Relaxed point defects in TiSi9N16Ge2 (Pm)

Each is one defect in a periodic cell, named by the atoms that it adds and removes. Nearby atoms may have rearranged, and its site needn't be the most stable one. Unless it was free, the lattice is the bulk crystal's, which may come from another functional.

Si in place of one N atom (Ge8N63Si37Ti4, charge +3), loosely relaxed in r2SCAN:
112
Lattice="3.8757 5.908 -6.6696 3.8757 -5.908 -6.6696 -11.7281 0 -6.6543" pbc="T T T"
Si -3.575 0.056 -17.314
Si -6.129 0.338 -15.926
N -3.531 0.024 -15.61
N 3.736 0.009 -15.587
N -3.847 -2.775 -15.524
N -0.88 0.051 -15.502
N -6.487 -1.287 -15.42
Ti -5.722 -3.063 -15.06
Si 2.147 0.035 -14.911
Ti -5.52 2.665 -14.847
Si -2.429 -2.906 -14.486
Si 5.068 -0.045 -14.52
Si -2.219 0.111 -14.475
Si -2.413 3 -14.474
Ti -4.645 -0.863 -14.4
N -2.569 -1.376 -13.539
N -2.386 1.536 -13.513
N 2.247 0.029 -13.171
N -5.361 -2.837 -13.103
N -5.331 2.933 -12.99
N -5.309 0.008 -12.879
Si 2.238 1.516 -12.257
Si -5.301 -4.376 -12.174
Si 2.276 -1.437 -12.219
Si -5.311 4.452 -12.122
Si -5.372 -1.471 -11.958
Si -5.304 1.499 -12.012
Ge 5.381 1.538 -11.852
Si -2.31 -4.384 -11.811
Si -2.301 1.532 -11.757
Si -2.31 4.476 -11.797
Ge 5.396 -1.494 -11.744
Si -2.345 -1.427 -11.738
N -1.484 -2.9 -11.383
N -1.495 0.035 -11.342
N 3.653 1.536 -11.262
N -1.485 3.008 -11.321
N -6.78 -4.371 -11.215
N 3.675 -1.426 -11.165
N -6.82 4.46 -11.215
N -3.92 -4.367 -11.131
N -6.833 -1.458 -11.084
N 0.914 -1.441 -11.129
N -6.795 1.526 -11.093
N 0.898 1.507 -11.138
N -3.917 4.462 -11.102
N -3.93 -1.479 -11.031
N 6.301 0.075 -10.974
N -3.894 1.526 -11.039
Si -7.591 -2.939 -10.608
Si 0.099 -2.917 -10.648
Si -7.584 0.04 -10.591
Si 0.097 0.031 -10.616
Si -7.572 3.007 -10.605
Si 0.108 2.994 -10.622
Ge 3.413 1.388 -9.46
Si -4.062 -4.359 -9.399
Ge 3.409 -1.508 -9.362
Si -4.064 4.457 -9.382
Si -4.111 -1.434 -9.309
Si -4.101 1.52 -9.318
N -7.669 -2.981 -8.878
N -0.123 -2.917 -8.922
N -0.161 0.032 -8.897
N -7.668 0.064 -8.886
N -0.101 2.974 -8.889
N -4.903 -2.921 -8.848
N -4.902 0.047 -8.824
N 2.536 -0.048 -8.803
N -4.917 3.017 -8.84
N -2.491 -4.373 -8.713
N 2.668 -3 -8.718
N -10.383 -1.745 -8.699
N -2.526 -1.434 -8.663
N -10.497 1.304 -8.728
N 2.665 2.868 -8.748
N -2.499 4.448 -8.695
N -2.528 1.523 -8.638
Si -1.709 -2.904 -8.228
Ti -9.445 -0.17 -8.248
Si -1.739 0.04 -8.199
Si -1.697 2.989 -8.212
Si 1.201 -2.956 -7.84
Si -6.317 0.047 -7.814
Si 1.158 -0.014 -7.803
Si 1.233 2.916 -7.81
N 1.261 -4.463 -6.965
N 1.242 -1.497 -6.906
N -6.33 -1.433 -6.874
N -6.343 1.538 -6.885
N 1.257 1.458 -6.886
N 1.297 4.412 -6.889
N -1.617 -2.91 -6.495
N -1.599 0.032 -6.469
N -1.595 2.995 -6.475
N -9.214 0.02 -6.361
Si -1.575 -1.444 -5.533
Si -1.588 1.513 -5.55
Ge 1.558 -1.467 -5.087
Ge 1.542 1.469 -5.07
N -5.363 0.05 -4.696
N 2.495 -2.97 -4.546
N -2.957 -1.447 -4.463
N -0.176 -1.448 -4.501
N 2.51 0.005 -4.532
N -2.959 1.513 -4.458
N -0.201 1.522 -4.517
N 2.457 2.964 -4.416
Si -3.774 0.029 -3.973
Ge -0.381 -1.559 -2.694
Ge -0.49 1.395 -2.737
N -1.277 -0.095 -2.127

Si in place of one N atom (Ge8N63Si37Ti4, charge +5), loosely relaxed in r2SCAN:
112
Lattice="3.8757 5.908 -6.6696 3.8757 -5.908 -6.6696 -11.7281 0 -6.6543" pbc="T T T"
Si -3.642 0.054 -17.39
N 3.74 0.012 -15.586
N -3.626 0.098 -15.608
N -0.902 0.05 -15.6
N -3.835 -2.758 -15.516
N -6.527 -1.26 -15.202
Ti -5.767 -3.081 -15.041
Si 2.144 0.024 -14.949
Ti -5.595 2.694 -14.925
Si -2.362 -2.947 -14.526
Ti -4.386 -1.032 -14.484
Si 5.054 -0.015 -14.485
Si -2.169 0.167 -14.522
Si -6.802 0.292 -14.464
Si -2.402 3.023 -14.519
N -2.524 -1.361 -13.598
N -2.351 1.551 -13.55
N 2.235 0.013 -13.2
N -5.362 -2.874 -13.117
N -5.57 0.002 -13.072
N -5.362 2.941 -13.055
Si 2.364 1.501 -12.356
Si -5.301 -4.398 -12.169
Si 2.308 -1.454 -12.235
Si -5.336 1.518 -12.083
Si -5.307 4.438 -12.137
Si -5.421 -1.502 -12.025
Si -2.28 -4.385 -11.835
Si -2.319 -1.421 -11.759
Si -2.279 1.529 -11.796
Ge 5.468 1.469 -11.784
Si -2.274 4.473 -11.836
Ge 5.459 -1.455 -11.739
N -1.461 -2.886 -11.403
N -1.434 0.044 -11.373
N -1.436 2.983 -11.361
N -6.76 -4.371 -11.201
N -3.891 -4.357 -11.17
N 3.705 -1.417 -11.181
N 6.435 0.015 -11.24
N 3.703 1.472 -11.25
N -3.884 4.428 -11.154
N -6.771 4.451 -11.163
N -6.841 -1.463 -11.102
N -3.945 -1.411 -11.133
N 0.97 -1.447 -11.1
N -6.8 1.52 -11.123
N -3.9 1.473 -11.135
N 1.103 1.488 -10.97
Si -7.577 -2.954 -10.589
Si 0.124 -2.926 -10.639
Si -7.588 0.037 -10.59
Si 0.123 -0.016 -10.596
Si -7.559 3.008 -10.614
Si 0.111 3.03 -10.586
Ge 2.734 1.486 -9.752
Si -4.051 -4.348 -9.451
Ge 3.466 -1.495 -9.406
Si -4.104 -1.424 -9.377
Si -4.086 1.492 -9.391
Si -4.055 4.447 -9.443
N -7.677 -2.984 -8.871
N -4.893 -2.909 -8.909
N -0.109 -2.912 -8.919
N -4.898 0.043 -8.886
N -0.061 0.024 -8.875
N -7.662 0.091 -8.887
N -4.892 2.994 -8.907
N -0.124 2.964 -8.88
N -2.495 -4.381 -8.735
N 2.669 -2.949 -8.719
N -10.405 -1.696 -8.705
N -2.5 -1.428 -8.741
N -10.519 1.308 -8.724
N -2.507 1.499 -8.705
N 2.608 2.916 -8.704
N -2.511 4.443 -8.718
N 2.825 0.044 -8.564
Si -1.71 -2.906 -8.268
Ti -9.437 -0.155 -8.24
Si -1.7 0.032 -8.223
Si -1.727 2.977 -8.225
Si 1.207 -2.945 -7.812
Si -6.288 0.045 -7.843
Si 1.174 2.962 -7.755
Si 1.218 -0.006 -7.708
N 1.22 -4.43 -6.919
N 1.278 -1.492 -6.863
N -6.292 -1.428 -6.906
N -6.29 1.533 -6.91
N 1.234 4.431 -6.871
N 1.25 1.486 -6.846
N -1.628 -2.912 -6.522
N -1.595 0.02 -6.488
N -1.61 2.981 -6.489
N -9.216 0.008 -6.362
Si -1.587 1.501 -5.558
Si -1.575 -1.448 -5.542
Ge 1.553 -1.497 -5.03
Ge 1.535 1.48 -5.023
N -5.344 0.046 -4.707
N -0.196 -1.489 -4.484
N -2.943 -1.447 -4.451
N 2.51 -0.001 -4.536
N -2.945 1.508 -4.455
N -0.214 1.506 -4.506
N 2.479 -2.987 -4.444
N 2.444 2.969 -4.341
Si -3.763 0.035 -3.967
Ge -0.414 -1.533 -2.674
Ge -0.526 1.418 -2.729
N -1.283 -0.065 -2.085

Si in place of one N atom (Ge8N63Si37Ti4, charge -1), loosely relaxed in r2SCAN:
112
Lattice="3.8757 5.908 -6.6696 3.8757 -5.908 -6.6696 -11.7281 0 -6.6543" pbc="T T T"
Si -3.681 0.007 -17.252
N -3.806 0.028 -15.554
N 3.735 -0.002 -15.593
N -1.033 0.004 -15.482
N -6.598 -1.471 -15.345
Ti -5.566 -2.93 -14.867
Si 2.156 0.002 -14.882
Ti -5.581 -0.016 -14.714
Ti -5.581 2.969 -14.714
Si -2.447 -2.952 -14.478
Si -2.468 0.005 -14.478
Si 5.097 -0.003 -14.537
Si -2.468 2.949 -14.478
Si -7.298 1.475 -13.961
N -2.447 -1.479 -13.524
N -2.446 1.477 -13.515
N 2.306 -0.002 -13.15
N -5.315 -2.961 -12.962
N -5.168 -0.044 -12.876
N -5.168 2.997 -12.876
Si 2.326 -1.481 -12.215
Si 2.324 1.476 -12.207
Si -5.319 -4.431 -12.064
Si -5.281 -1.516 -12.02
Si -5.234 1.477 -12.036
Si -5.281 4.47 -12.02
Si -2.322 -4.431 -11.784
Si -2.307 -1.479 -11.78
Ge 5.473 -1.481 -11.794
Si -2.288 1.477 -11.776
Ge 5.474 1.477 -11.814
Si -2.307 4.434 -11.78
N -1.48 -2.961 -11.348
N -1.475 -0.007 -11.342
N 6.423 0.004 -11.264
N -1.474 2.962 -11.343
N 0.913 -1.488 -11.176
N 3.73 -1.499 -11.214
N 0.899 1.477 -11.191
N 3.742 1.475 -11.221
N -6.775 -4.431 -11.116
N -3.906 -4.431 -11.056
N -6.76 -1.488 -11.107
N -6.73 1.477 -11.119
N -6.76 4.442 -11.107
N -3.876 -1.518 -11.022
N -3.854 1.477 -11.016
N -3.876 4.471 -11.022
Si 0.112 -2.956 -10.651
Si -7.557 -2.961 -10.582
Si -7.531 -0.005 -10.607
Si 0.126 -0.002 -10.638
Si -7.531 2.959 -10.607
Si 0.126 2.957 -10.639
Ge 3.444 -1.452 -9.407
Ge 3.514 1.477 -9.396
Si -4.122 -4.431 -9.335
Si -4.113 -1.487 -9.316
Si -4.11 1.477 -9.317
Si -4.112 4.441 -9.316
N 2.417 -0.006 -9.085
N 2.417 2.96 -9.086
N -7.681 -2.982 -8.885
N 2.585 -2.956 -8.874
N -0.141 -2.95 -8.923
N -7.651 0.003 -8.9
N -0.179 0.002 -8.921
N -7.651 2.952 -8.901
N -0.179 2.954 -8.921
N -4.908 -2.958 -8.813
N -4.897 -0.003 -8.816
N -4.896 2.957 -8.816
N -2.532 -4.431 -8.651
N -10.473 -1.484 -8.676
N -10.43 1.477 -8.675
N -2.538 -1.482 -8.623
N -2.546 1.477 -8.615
N -2.537 4.436 -8.624
Si -1.72 -2.956 -8.212
Ti -9.441 -0.024 -8.198
Si -1.739 0 -8.204
Si -1.738 2.954 -8.204
Si 1.221 -2.95 -7.867
Si 1.201 -0.002 -7.898
Si 1.201 2.957 -7.899
Si -6.323 -0.001 -7.809
N 1.28 -4.431 -6.965
N 1.299 -1.466 -6.961
N 1.284 1.478 -6.974
N 1.3 4.421 -6.961
N -6.323 -1.473 -6.855
N -6.326 1.478 -6.858
N -1.569 -2.954 -6.481
N -1.577 0.004 -6.476
N -1.577 2.949 -6.477
N -9.19 0.005 -6.292
Si -1.55 -1.475 -5.545
Si -1.543 1.476 -5.538
Ge 1.597 -1.474 -5.125
Ge 1.608 1.477 -5.138
N -5.356 0.007 -4.678
N 2.547 -2.958 -4.595
N 2.559 0.001 -4.586
N 2.558 2.953 -4.585
N -2.963 -1.465 -4.507
N -0.146 -1.459 -4.544
N -2.945 1.477 -4.482
N -0.135 1.475 -4.536
Si -3.764 0.003 -3.981
Ge -0.431 -1.503 -2.737
Ge -0.393 1.477 -2.727
N -1.29 0.002 -2.206

Si in place of one N atom (Ge8N63Si37Ti4, charge -3), loosely relaxed in r2SCAN:
112
Lattice="3.8757 5.908 -6.6696 3.8757 -5.908 -6.6696 -11.7281 0 -6.6543" pbc="T T T"
Si -3.694 0.007 -17.241
N -3.866 -0.007 -15.54
N -1.053 0.003 -15.485
N -6.652 -1.376 -15.333
Ti -5.593 -2.863 -14.95
Si 2.166 0.012 -14.893
Ti -5.705 0.161 -14.674
Ti -5.717 2.769 -14.684
Si 5.126 0.003 -14.551
Si -2.432 -2.96 -14.471
Si -2.515 -0.004 -14.49
Si -2.518 2.958 -14.49
N -2.435 -1.484 -13.523
N -2.466 1.477 -13.529
Si -7.626 1.432 -13.253
N 2.309 0.014 -13.161
N -5.316 -2.956 -12.999
N -5.111 -0.04 -12.867
N -5.127 2.991 -12.876
Si 2.329 -1.472 -12.236
Si 2.359 1.477 -12.178
Si -5.336 -4.432 -12.113
Si -5.274 -1.521 -12.051
Si -5.213 1.478 -12.069
Si -5.276 4.472 -12.057
Si -2.322 -4.431 -11.773
Si -2.308 -1.485 -11.783
Ge 5.464 -1.485 -11.782
Si -2.303 1.478 -11.794
Ge 5.472 1.479 -11.817
Si -2.309 4.439 -11.783
N -1.483 -0.003 -11.364
N -1.481 2.959 -11.365
N -1.469 -2.963 -11.342
N 6.449 0.004 -11.333
N 0.914 -1.48 -11.198
N 3.713 -1.471 -11.234
N -6.81 1.473 -11.246
N 0.891 1.478 -11.214
N 3.758 1.477 -11.184
N -6.763 -4.432 -11.095
N -3.919 -4.432 -11.071
N -6.739 -1.499 -11.101
N -6.741 4.451 -11.106
N -3.872 -1.534 -11.022
N -3.855 1.479 -11.005
N -3.875 4.485 -11.026
Si 0.139 -2.962 -10.661
Si 0.12 -0.001 -10.672
Si 0.12 2.958 -10.67
Si -7.569 -2.963 -10.57
Si -7.545 -0.047 -10.583
Si -7.543 2.998 -10.585
Ge 3.427 -1.434 -9.423
Si -4.143 -4.431 -9.35
Si -4.114 -1.494 -9.32
Si -4.084 1.477 -9.309
Ge 3.709 1.487 -9.276
Si -4.114 4.447 -9.322
N -0.172 -0.038 -8.967
N 2.486 0.057 -9.029
N 2.477 2.91 -9.038
N -0.174 2.996 -8.966
N -0.129 -5.9 -8.933
N -7.748 -2.953 -8.869
N -0.128 -2.957 -8.932
N 2.577 -2.968 -8.941
N -7.602 0.024 -8.892
N -7.601 2.929 -8.894
N -4.931 -2.957 -8.814
N -4.871 0.001 -8.806
N -4.871 2.954 -8.807
N -2.539 -4.43 -8.671
N -10.532 -1.587 -8.649
N -2.534 -1.49 -8.627
N -10.449 1.475 -8.585
N -2.512 1.477 -8.631
N -2.535 4.445 -8.629
Ti -9.47 -0.096 -8.284
Si -1.709 -2.964 -8.222
Si -1.717 -0.008 -8.217
Si -1.719 2.964 -8.217
Si 1.251 -2.951 -7.881
Si 1.202 0.016 -7.924
Si 1.2 2.945 -7.926
Si -6.308 0.007 -7.801
N 1.294 -4.428 -6.977
N 1.312 -1.455 -6.972
N 1.051 1.481 -7.031
N 1.313 4.415 -6.973
N -6.313 -1.469 -6.854
N -6.293 1.478 -6.843
N -1.566 -2.967 -6.49
N -1.576 -0.007 -6.494
N -1.577 2.962 -6.494
N -9.192 0 -6.333
Si -1.546 -1.48 -5.566
Si -1.441 1.477 -5.553
Ge 1.894 1.477 -5.309
Ge 1.588 -1.467 -5.112
N 2.572 -2.956 -4.66
N -5.345 0.009 -4.672
N -0.162 -1.482 -4.563
N -0.004 1.478 -4.608
N -2.962 -1.472 -4.53
N -2.906 1.479 -4.51
N 2.465 -0.057 -4.305
N 2.472 3.012 -4.32
Si -3.736 0.011 -3.992
Ge -0.449 -1.513 -2.752
Ge -0.329 1.48 -2.811
N -1.299 0.022 -2.272

Si in place of one N atom (Ge8N63Si37Ti4, charge +2, atomic moments summing to 0.9 μB), loosely relaxed in r2SCAN:
112
Lattice="3.8757 5.908 -6.6696 3.8757 -5.908 -6.6696 -11.7281 0 -6.6543" pbc="T T T"
Si -3.571 0.04 -17.317
Si -6.038 0.391 -15.873
N -3.533 -0.002 -15.626
N 3.731 0.011 -15.583
N -3.843 -2.806 -15.525
N -0.881 0.049 -15.5
N -6.49 -1.251 -15.44
Ti -5.745 -3.016 -15.037
Si 2.143 0.034 -14.906
Ti -5.525 2.666 -14.869
Si -2.428 -2.921 -14.493
Si 5.068 -0.03 -14.519
Si -2.244 0.108 -14.494
Si -2.42 2.992 -14.479
Ti -4.609 -0.951 -14.365
N -2.539 -1.389 -13.542
N -2.388 1.529 -13.516
N 2.247 0.03 -13.167
N -5.353 -2.847 -13.079
N -5.329 2.918 -12.994
N -5.318 -0.011 -12.867
Si -5.3 -4.384 -12.166
Si 2.277 -1.438 -12.217
Si 2.245 1.514 -12.241
Si -5.314 4.433 -12.129
Si -5.312 1.484 -12.025
Si -5.376 -1.47 -11.947
Si -2.31 -4.39 -11.81
Si -2.307 1.525 -11.764
Ge 5.373 1.54 -11.838
Si -2.314 4.469 -11.799
Ge 5.4 -1.48 -11.737
Si -2.341 -1.434 -11.745
N -1.483 -2.907 -11.378
N -1.498 0.03 -11.34
N -1.491 3.002 -11.322
N -6.782 -4.381 -11.218
N 3.673 -1.433 -11.173
N 3.65 1.53 -11.244
N -6.822 4.444 -11.226
N -3.914 -4.375 -11.124
N -6.837 -1.467 -11.079
N 0.908 -1.443 -11.134
N -6.796 1.517 -11.093
N 0.884 1.507 -11.149
N -3.919 4.454 -11.103
N -3.923 -1.488 -11.028
N 6.305 0.084 -10.973
N -3.897 1.516 -11.045
Si -7.591 -2.949 -10.605
Si 0.099 -2.919 -10.645
Si -7.585 0.034 -10.587
Si 0.095 0.031 -10.618
Si -7.572 2.995 -10.601
Si 0.103 2.991 -10.623
Si -4.064 -4.364 -9.394
Ge 3.425 -1.472 -9.364
Ge 3.473 1.413 -9.416
Si -4.071 4.456 -9.384
Si -4.108 -1.441 -9.309
Si -4.106 1.512 -9.329
N -7.66 -2.983 -8.885
N -0.119 -2.917 -8.918
N -0.163 0.034 -8.898
N -7.67 0.054 -8.886
N -0.113 2.979 -8.89
N -4.897 -2.925 -8.842
N -4.901 0.04 -8.824
N 2.527 -0.022 -8.829
N 2.632 2.891 -8.782
N -4.914 3.009 -8.845
N -2.491 -4.375 -8.708
N 2.669 -2.974 -8.732
N -10.401 -1.711 -8.692
N -2.524 -1.437 -8.657
N -10.504 1.32 -8.723
N -2.505 4.449 -8.691
N -2.533 1.52 -8.641
Si -1.707 -2.907 -8.223
Ti -9.464 -0.151 -8.238
Si -1.739 0.039 -8.2
Si -1.705 2.987 -8.213
Si 1.213 -2.943 -7.84
Si -6.325 0.038 -7.82
Si 1.168 -0.001 -7.813
Si 1.23 2.932 -7.816
N 1.268 -4.45 -6.961
N 1.245 -1.483 -6.909
N -6.327 -1.44 -6.875
N -6.336 1.528 -6.883
N 1.256 1.472 -6.894
N 1.296 4.428 -6.889
N -1.615 -2.913 -6.491
N -1.607 0.031 -6.47
N -1.605 2.994 -6.476
N -9.211 0.012 -6.348
Si -1.576 -1.445 -5.532
Si -1.589 1.512 -5.55
Ge 1.557 -1.46 -5.088
Ge 1.543 1.477 -5.076
N -5.365 0.043 -4.692
N 2.492 -2.964 -4.545
N -2.963 -1.449 -4.467
N -0.178 -1.441 -4.506
N 2.513 0.012 -4.548
N -2.961 1.511 -4.459
N -0.202 1.523 -4.522
N 2.462 2.968 -4.434
Si -3.776 0.026 -3.969
Ge -0.386 -1.54 -2.695
Ge -0.485 1.414 -2.738
N -1.296 -0.073 -2.151

Si in place of one N atom (Ge8N63Si37Ti4, charge +4, atomic moments summing to 0.8 μB), loosely relaxed in r2SCAN:
112
Lattice="3.8757 5.908 -6.6696 3.8757 -5.908 -6.6696 -11.7281 0 -6.6543" pbc="T T T"
Si -3.636 0.054 -17.394
N -0.898 0.048 -15.573
N 3.742 0.012 -15.587
N -3.598 0.149 -15.646
N -3.817 -2.776 -15.529
N -6.579 -1.284 -15.144
Ti -5.745 -3.084 -15.024
Si 2.145 0.025 -14.945
Ti -5.56 2.685 -14.92
Ti -4.495 -0.982 -14.595
Si -2.385 -2.922 -14.52
Si 5.057 -0.02 -14.487
Si -2.215 0.154 -14.531
Si -2.397 3.021 -14.513
Si -6.762 0.268 -14.349
N -2.535 -1.362 -13.598
N -2.352 1.554 -13.548
N 2.241 0.01 -13.197
N -5.343 -2.878 -13.109
N -5.5 0.004 -13.018
N -5.333 2.933 -13.048
Si 2.358 1.503 -12.358
Si -5.294 -4.397 -12.172
Si 2.312 -1.452 -12.224
Si -5.314 1.514 -12.062
Si -5.302 4.437 -12.138
Si -5.386 -1.497 -12.025
Si -2.282 -4.381 -11.836
Si -2.315 -1.415 -11.791
Si -2.276 1.534 -11.801
Ge 5.467 1.465 -11.783
Si -2.277 4.477 -11.832
Ge 5.458 -1.462 -11.74
N -1.459 -2.883 -11.408
N -1.433 0.05 -11.382
N -1.435 2.991 -11.36
N 3.698 1.478 -11.254
N -6.762 -4.37 -11.225
N -3.889 -4.362 -11.161
N 3.707 -1.42 -11.169
N 6.434 0.009 -11.248
N -6.772 4.447 -11.184
N -6.824 -1.464 -11.113
N -3.924 -1.419 -11.121
N 0.962 -1.444 -11.105
N -6.791 1.522 -11.125
N -3.885 1.486 -11.114
N -3.883 4.433 -11.145
N 1.088 1.497 -10.987
Si -7.567 -2.95 -10.602
Si 0.119 -2.922 -10.644
Si -7.574 0.034 -10.6
Si 0.115 -0.012 -10.6
Si -7.556 3.005 -10.608
Si 0.111 3.03 -10.591
Ge 2.721 1.477 -9.757
Si -4.057 -4.357 -9.44
Ge 3.456 -1.487 -9.386
Si -4.101 -1.425 -9.377
Si -4.089 1.504 -9.377
Si -4.061 4.452 -9.43
N -7.661 -2.949 -8.882
N -4.891 -2.91 -8.907
N -0.115 -2.913 -8.922
N -4.895 0.044 -8.882
N -0.101 0.026 -8.882
N -7.653 0.089 -8.896
N -4.893 3 -8.895
N -0.127 2.963 -8.883
N -2.495 -4.38 -8.729
N 2.66 -2.961 -8.727
N -10.4 -1.715 -8.7
N -2.51 -1.43 -8.719
N -10.501 1.294 -8.729
N -2.516 1.506 -8.682
N 2.601 2.913 -8.711
N -2.507 4.443 -8.714
N 2.699 0.023 -8.649
Si -1.712 -2.905 -8.265
Ti -9.425 -0.164 -8.246
Si -1.719 0.033 -8.215
Si -1.726 2.981 -8.218
Si 1.204 -2.952 -7.818
Si -6.288 0.052 -7.841
Si 1.172 2.956 -7.758
Si 1.187 -0.013 -7.731
N 1.212 -4.436 -6.919
N 1.26 -1.498 -6.871
N -6.286 -1.424 -6.902
N -6.291 1.537 -6.908
N 1.234 1.479 -6.854
N 1.229 4.427 -6.873
N -1.624 -2.908 -6.52
N -1.595 0.023 -6.481
N -1.603 2.983 -6.482
N -9.201 0.007 -6.366
Si -1.581 1.503 -5.551
Si -1.57 -1.445 -5.537
Ge 1.556 -1.498 -5.042
Ge 1.539 1.473 -5.031
N -5.343 0.05 -4.705
N 2.485 -2.988 -4.458
N -0.191 -1.486 -4.483
N -2.942 -1.443 -4.452
N 2.52 -0.006 -4.547
N -2.946 1.511 -4.456
N -0.21 1.501 -4.502
N 2.446 2.963 -4.355
Si -3.763 0.038 -3.968
Ge -0.403 -1.539 -2.67
Ge -0.506 1.414 -2.72
N -1.277 -0.07 -2.082

Si in place of one N atom (Ge8N63Si37Ti4, charge -2, atomic moments summing to 0.4 μB), loosely relaxed in r2SCAN:
112
Lattice="3.8757 5.908 -6.6696 3.8757 -5.908 -6.6696 -11.7281 0 -6.6543" pbc="T T T"
Si -3.686 0.008 -17.259
N -3.83 -0.007 -15.554
N 3.741 0.004 -15.595
N -1.04 0.002 -15.499
N -6.634 -1.363 -15.327
Ti -5.597 -2.862 -14.926
Si 2.16 0.008 -14.889
Ti -5.644 0.186 -14.759
Ti -5.651 2.755 -14.764
Si -2.432 -2.96 -14.482
Si -2.485 -0.004 -14.495
Si 5.113 0 -14.541
Si -2.486 2.959 -14.495
N -2.433 -1.484 -13.532
N -2.455 1.477 -13.535
N 2.299 0.01 -13.156
Si -7.616 1.466 -13.206
N -5.318 -2.954 -12.998
N -5.157 -0.033 -12.904
N -5.162 2.984 -12.907
Si 2.321 -1.473 -12.227
Si 2.346 1.477 -12.183
Si -5.327 -4.432 -12.111
Si -5.277 -1.509 -12.065
Si -5.198 1.477 -12.088
Si -5.278 4.461 -12.069
Si -2.315 -4.431 -11.783
Si -2.304 -1.486 -11.79
Ge 5.449 -1.473 -11.781
Si -2.292 1.477 -11.797
Ge 5.468 1.477 -11.814
Si -2.304 4.44 -11.79
N -1.477 -0.005 -11.365
N -1.477 2.959 -11.365
N -1.468 -2.961 -11.346
N 6.44 0.004 -11.311
N -6.828 1.476 -11.288
N 0.919 -1.478 -11.175
N 3.706 -1.472 -11.218
N 0.9 1.477 -11.192
N 3.748 1.475 -11.192
N -6.764 -4.431 -11.113
N -3.912 -4.432 -11.079
N -6.753 -1.489 -11.125
N -6.752 4.443 -11.127
N -3.876 -1.519 -11.041
N -3.853 1.477 -11.022
N -3.877 4.47 -11.043
Si 0.132 -2.96 -10.651
Si 0.117 0 -10.663
Si 0.117 2.956 -10.662
Si -7.562 -2.963 -10.588
Si -7.556 -0.047 -10.584
Si -7.556 3 -10.586
Si -4.13 -4.431 -9.358
Ge 3.434 -1.439 -9.405
Si -4.108 -1.488 -9.334
Si -4.083 1.477 -9.32
Ge 3.728 1.48 -9.302
Si -4.108 4.442 -9.335
N -0.162 -0.028 -8.954
N -0.163 2.984 -8.954
N -0.134 -2.955 -8.925
N 2.579 -2.962 -8.909
N -7.709 -2.948 -8.883
N -7.613 0.029 -8.9
N 2.537 0.059 -8.944
N -7.614 2.927 -8.901
N 2.532 2.899 -8.948
N -4.916 -2.955 -8.829
N -4.878 0.003 -8.828
N -4.879 2.951 -8.828
N -2.536 -4.431 -8.671
N -10.509 -1.594 -8.653
N -2.531 -1.485 -8.637
N -10.44 1.477 -8.603
N -2.512 1.477 -8.636
N -2.532 4.439 -8.639
Ti -9.473 -0.093 -8.259
Si -1.715 -2.962 -8.219
Si -1.716 -0.007 -8.213
Si -1.717 2.961 -8.213
Si 1.237 -2.951 -7.87
Si 1.202 0.017 -7.903
Si 1.201 2.941 -7.904
Si -6.307 0.007 -7.812
N 1.288 -4.429 -6.969
N 1.3 -1.458 -6.96
N 1.055 1.479 -6.992
N 1.299 4.416 -6.962
N -6.308 -1.469 -6.862
N -6.295 1.478 -6.854
N -1.576 -2.964 -6.486
N -1.584 -0.006 -6.486
N -1.585 2.96 -6.486
N -9.194 -0.002 -6.331
Si -1.554 -1.481 -5.557
Si -1.476 1.477 -5.545
Ge 1.765 1.476 -5.24
Ge 1.573 -1.481 -5.11
N -5.344 0.008 -4.677
N 2.563 -2.959 -4.638
N -0.052 1.476 -4.571
N -2.957 -1.475 -4.506
N -0.169 -1.485 -4.547
N -2.916 1.478 -4.494
N 2.475 -0.048 -4.379
N 2.478 3.002 -4.387
Si -3.743 0.007 -3.982
Ge -0.352 1.478 -2.77
Ge -0.441 -1.514 -2.734
N -1.296 0.011 -2.24
